Relaxed structures from a DFT study of these cases:
- MoF6 adsorbed on wurtzite CoO(0001) with 5.7 bridging OH per nm² (a model of cobalt's native oxide)
- the reaction MoF6 → MoF5* + F* on wurtzite CoO(0001) with 5.7 bridging OH per nm² (a model of cobalt's native oxide)

They can include metastable forms and reference structures, such as a clean host or a free molecule. Learned potentials proposed many of the starting structures, and made any amorphous part.

A slab (Co48H16O56), relaxed in r2SCAN+rVV10 with the first 40 atoms held:
120
Lattice="12.7368 0 0 -6.3684 11.0304 0 0 0 27.5" pbc="T T F"
H 1.754 0.906 6
H 8.122 0.905 6.001
H 0.161 3.662 6
H 6.529 3.664 6.001
H -1.429 6.42 6.001
H 4.937 6.42 6
H -3.023 9.176 6.001
H 3.343 9.177 6.001
O 1.616 0.841 6.953
O 7.983 0.842 6.953
O 4.662 0.851 7.036
O 11.029 0.853 7.035
O 0.023 3.599 6.952
O 3.07 3.609 7.035
O 6.391 3.6 6.953
O 9.437 3.61 7.036
O -1.568 6.356 6.953
O 1.477 6.366 7.035
O 4.799 6.357 6.953
O 7.845 6.368 7.035
O -3.161 9.113 6.953
O -0.115 9.124 7.035
O 3.206 9.114 6.953
O 6.253 9.125 7.036
Co -0.131 1.685 7.573
Co 6.237 1.686 7.574
Co -1.722 4.443 7.574
Co 4.645 4.444 7.574
Co -3.314 7.199 7.574
Co 3.053 7.201 7.574
Co -4.906 9.958 7.574
Co 1.461 9.959 7.574
Co 3.227 1.888 7.74
Co 9.595 1.89 7.74
Co 1.635 4.645 7.739
Co 8.002 4.647 7.74
Co 0.044 7.403 7.741
Co 6.411 7.405 7.739
Co -1.549 10.16 7.74
Co 4.818 10.162 7.739
O 6.346 1.809 9.529
O -0.095 1.888 9.515
O 4.716 4.554 9.508
O -1.626 4.704 9.483
O 3.16 7.32 9.515
O -3.292 7.387 9.528
O 1.568 10.088 9.524
O -4.862 10.159 9.515
O 3.235 1.764 9.699
O 9.529 1.882 9.692
O 1.635 4.576 9.69
O 7.945 4.661 9.696
O 0.073 7.339 9.704
O 6.396 7.415 9.714
O -1.543 10.075 9.707
O 4.775 10.182 9.706
Co 1.504 0.974 10.145
Co -0.072 3.737 10.128
Co 6.33 3.662 10.123
Co 4.767 6.408 10.095
Co -1.655 6.535 10.134
Co -3.261 9.243 10.135
Co 3.164 9.168 10.143
Co 7.93 0.889 10.208
Co 3.197 3.612 10.342
Co 9.581 3.758 10.279
Co 4.838 0.881 10.411
Co 11.117 1 10.408
Co 1.645 6.405 10.396
Co 0.055 9.174 10.401
Co 6.356 9.266 10.399
Co 7.951 6.48 10.458
O 6.288 3.639 12.048
O -0.138 3.836 12.035
O 4.875 6.246 12.007
O -1.712 6.668 12.046
O 7.984 0.721 12.126
O 1.392 1.049 12.062
O 3.256 8.971 12.052
O -3.353 9.325 12.053
O 9.691 3.854 12.209
O 3.181 3.473 12.321
O 4.933 0.814 12.413
O 11.055 1.069 12.406
O 1.734 6.308 12.394
O 0.134 9.098 12.402
O 6.302 9.301 12.407
O 7.916 6.426 12.493
Co 3.154 1.584 12.847
Co 4.752 4.483 12.752
Co -1.562 4.885 12.816
Co 3.397 7.217 12.814
Co 6.554 1.882 12.876
Co 9.346 2.008 12.887
Co -0.066 2.064 12.852
Co 1.538 4.406 12.901
Co 7.912 4.426 12.874
Co 0.02 7.208 12.881
Co 6.244 7.382 12.854
Co -3.233 7.548 12.864
Co -1.612 9.93 12.875
Co 1.797 9.999 12.884
Co 4.602 10.198 12.872
Co -4.824 10.304 12.853
O 7.911 2.785 13.92
O 2.539 0.307 14.231
O -0.608 5.902 14.231
O -2.254 8.629 14.239
O 0.9 3.106 14.255
O 4.79 7.4 14.302
O 3.203 10.233 14.289
H 1.49 2.62 14.842
O 4.987 4.854 14.768
H -0.05 5.414 14.845
H 4.978 5.856 14.832
H -1.672 8.149 14.839
H -3.25 10.846 14.824
H 4.663 8.138 14.908
H 3.144 10.949 14.93
H 5.82 4.526 15.129

A slab (Co48F6H16MoO56), relaxed in r2SCAN+rVV10 with the first 40 atoms held:
127
Lattice="12.7368 0 0 -6.3684 11.0304 0 0 0 27.5" pbc="T T F"
H 1.754 0.906 6
H 8.122 0.905 6.001
H 0.161 3.662 6
H 6.529 3.664 6.001
H -1.429 6.42 6.001
H 4.937 6.42 6
H -3.023 9.176 6.001
H 3.343 9.178 6.001
O 1.616 0.842 6.953
O 7.983 0.842 6.953
O 4.662 0.851 7.036
O 11.029 0.853 7.035
O 0.023 3.598 6.952
O 3.07 3.609 7.035
O 6.391 3.6 6.953
O 9.437 3.61 7.036
O -1.568 6.356 6.953
O 1.477 6.366 7.036
O 4.799 6.357 6.953
O 7.845 6.368 7.035
O -3.161 9.113 6.953
O -0.115 9.124 7.035
O 3.206 9.114 6.953
O 6.253 9.126 7.036
Co -0.131 1.685 7.573
Co 6.238 1.686 7.574
Co -1.722 4.443 7.574
Co 4.645 4.444 7.574
Co -3.314 7.199 7.574
Co 3.053 7.201 7.574
Co -4.906 9.958 7.574
Co 1.46 9.959 7.574
Co 3.228 1.888 7.74
Co 9.595 1.89 7.74
Co 1.635 4.645 7.739
Co 8.002 4.647 7.74
Co 0.044 7.403 7.741
Co 6.411 7.405 7.739
Co -1.55 10.16 7.74
Co 4.818 10.162 7.739
O 6.325 1.84 9.528
O -0.046 1.912 9.499
O 4.737 4.535 9.533
O -1.66 4.645 9.508
O -3.263 7.351 9.524
O 3.163 7.358 9.522
O -4.856 10.147 9.525
O 1.543 10.089 9.533
O 3.173 1.832 9.678
O 9.516 1.84 9.674
O 1.64 4.569 9.693
O 7.964 4.64 9.693
O 0.029 7.301 9.695
O 6.354 7.402 9.695
O -1.585 10.013 9.675
O 4.736 10.128 9.698
Co 1.509 0.958 10.135
Co 4.74 6.392 10.137
Co 4.766 0.856 10.245
Co 7.903 0.889 10.2
Co 6.353 3.679 10.217
Co -0.063 3.758 10.165
Co -1.672 6.467 10.183
Co -3.277 9.189 10.174
Co 3.114 9.175 10.244
Co 11.147 0.975 10.287
Co 9.553 3.693 10.332
Co 3.204 3.654 10.432
Co 1.644 6.407 10.366
Co 7.931 6.476 10.412
Co 0.028 9.146 10.379
Co 6.34 9.244 10.38
O 1.44 0.988 12.026
O 7.888 0.854 12.13
O -0.154 3.802 12.068
O 4.806 6.223 12.052
O -1.697 6.507 12.086
O -3.385 9.157 12.083
O 4.731 0.674 12.18
O 11.213 1.037 12.231
O 6.508 3.665 12.162
O 3.123 9.105 12.184
O 9.603 3.59 12.258
O 1.778 6.33 12.325
O 0.077 9.052 12.349
O 3.2 3.535 12.408
O 7.849 6.506 12.373
O 6.303 9.309 12.38
Co 6.279 1.785 12.6
Co 0.014 2.044 12.784
Co 4.855 4.445 12.833
Co 0.018 7.15 12.778
Co 3.37 7.296 12.838
Co 6.205 7.401 12.828
Co 4.629 10.223 12.834
Co -4.782 10.255 12.839
Co 3.145 1.619 12.911
Co -1.658 9.851 12.881
Co 9.478 1.767 12.953
Co 8.052 4.586 13.002
Co -1.671 4.707 12.975
Co -3.208 7.409 12.988
Co 1.605 10.119 13.04
Co 1.483 4.481 13.093
F 9.522 5.488 14.116
O -0.126 5.605 14.06
O 3.231 10.995 14.067
O 2.542 0.267 14.221
O 0.976 2.901 14.241
F 8.079 2.634 14.318
O 4.777 7.517 14.285
O -2.238 8.59 14.276
O 5.498 2.107 14.39
O 5.614 5.026 14.638
F 0.396 10.843 14.592
H 1.53 2.35 14.806
H 5.31 5.928 14.89
H 4.738 8.235 14.925
H -3.263 10.86 14.869
H 9.472 0.142 15.01
H -0.177 5.58 15.019
H -1.676 8.283 14.993
H 5.87 4.488 15.414
Mo 6.678 1.627 15.587
F 8.349 1.039 16.297
F 6.594 3.298 16.53
F 5.644 0.762 16.877

A slab (Co48F6H16MoO56), relaxed in r2SCAN+rVV10 with the first 40 atoms held:
127
Lattice="12.7368 0 0 -6.3684 11.0304 0 0 0 27.5" pbc="T T F"
H 1.754 0.906 6
H 8.122 0.905 6.001
H 0.161 3.662 6
H 6.529 3.664 6.001
H -1.429 6.42 6.001
H 4.937 6.42 6
H -3.023 9.176 6.001
H 3.343 9.177 6.001
O 1.616 0.841 6.953
O 7.983 0.842 6.953
O 4.662 0.851 7.036
O 11.029 0.853 7.035
O 0.023 3.599 6.952
O 3.07 3.609 7.035
O 6.391 3.6 6.953
O 9.437 3.61 7.036
O -1.568 6.356 6.953
O 1.477 6.366 7.035
O 4.799 6.357 6.953
O 7.845 6.368 7.035
O -3.161 9.113 6.953
O -0.115 9.124 7.035
O 3.206 9.114 6.953
O 6.253 9.125 7.036
Co -0.131 1.685 7.573
Co 6.237 1.686 7.574
Co -1.722 4.443 7.574
Co 4.645 4.444 7.574
Co -3.314 7.199 7.574
Co 3.053 7.201 7.574
Co -4.906 9.958 7.574
Co 1.461 9.959 7.574
Co 3.227 1.888 7.74
Co 9.595 1.89 7.74
Co 1.635 4.645 7.739
Co 8.002 4.647 7.74
Co 0.044 7.403 7.741
Co 6.411 7.405 7.739
Co -1.549 10.16 7.74
Co 4.818 10.162 7.739
O 6.335 1.824 9.541
O -0.042 1.855 9.506
O 4.742 4.538 9.521
O -1.613 4.632 9.497
O -3.256 7.338 9.524
O 3.152 7.319 9.514
O -4.841 10.096 9.52
O 1.545 10.117 9.532
O 3.196 1.825 9.682
O 9.543 1.856 9.701
O 1.619 4.625 9.689
O 7.931 4.642 9.709
O 0.048 7.384 9.703
O 6.368 7.396 9.705
O -1.563 10.095 9.696
O 4.779 10.136 9.693
Co 1.544 0.915 10.136
Co -0.025 3.701 10.138
Co 4.744 6.39 10.124
Co -1.617 6.478 10.131
Co -3.229 9.192 10.135
Co 3.138 9.168 10.128
Co 7.914 0.904 10.219
Co 6.324 3.652 10.216
Co 11.159 0.954 10.339
Co 9.566 3.734 10.279
Co 4.774 0.907 10.368
Co 3.178 3.666 10.369
Co 1.614 6.451 10.423
Co 7.939 6.484 10.413
Co 0.022 9.21 10.436
Co 6.354 9.233 10.406
O 1.517 0.842 12.049
O -0.052 3.63 12.049
O 4.834 6.205 12.033
O -1.64 6.433 12.046
O 3.181 9.005 12.033
O -3.253 9.14 12.053
O 7.963 0.863 12.182
O 6.393 3.579 12.18
O 9.585 3.762 12.241
O 4.742 0.88 12.325
O 11.162 0.955 12.324
O 3.117 3.594 12.316
O 1.62 6.417 12.39
O 7.883 6.51 12.436
O 0.048 9.216 12.41
O 6.298 9.265 12.413
Co 6.368 1.753 12.826
Co 0.061 1.873 12.785
Co 9.516 1.886 12.793
Co 4.772 4.434 12.806
Co 7.938 4.594 12.846
Co -1.518 4.667 12.76
Co 3.321 7.237 12.781
Co -3.144 7.384 12.795
Co -4.741 10.122 12.793
Co 6.178 7.369 12.89
Co 1.733 10.058 12.888
Co 4.586 10.128 12.904
Co 3.029 1.74 13.04
Co -1.717 10.033 13.042
Co 1.461 4.521 13.058
Co -0.098 7.31 13.055
O 1.404 2.645 14.112
O -0.174 5.432 14.096
O -1.771 8.169 14.099
O -3.365 10.913 14.098
O 3.151 10.294 14.238
O 4.689 7.469 14.259
O 6.751 1.895 14.673
F 9.314 2.416 14.66
F 7.803 4.282 14.758
O 4.705 4.865 14.77
H 4.742 5.85 14.853
H 4.554 8.195 14.878
H -0.326 5.369 15.043
H 3.057 10.936 14.96
H 1.294 2.61 15.066
H -1.869 8.133 15.055
H -3.439 10.901 15.055
H 5.346 4.478 15.413
Mo 7.705 2.549 15.987
F 8.674 0.941 16.337
F 6.332 3.812 16.514
F 8.97 3.573 16.914
F 6.837 1.769 17.433
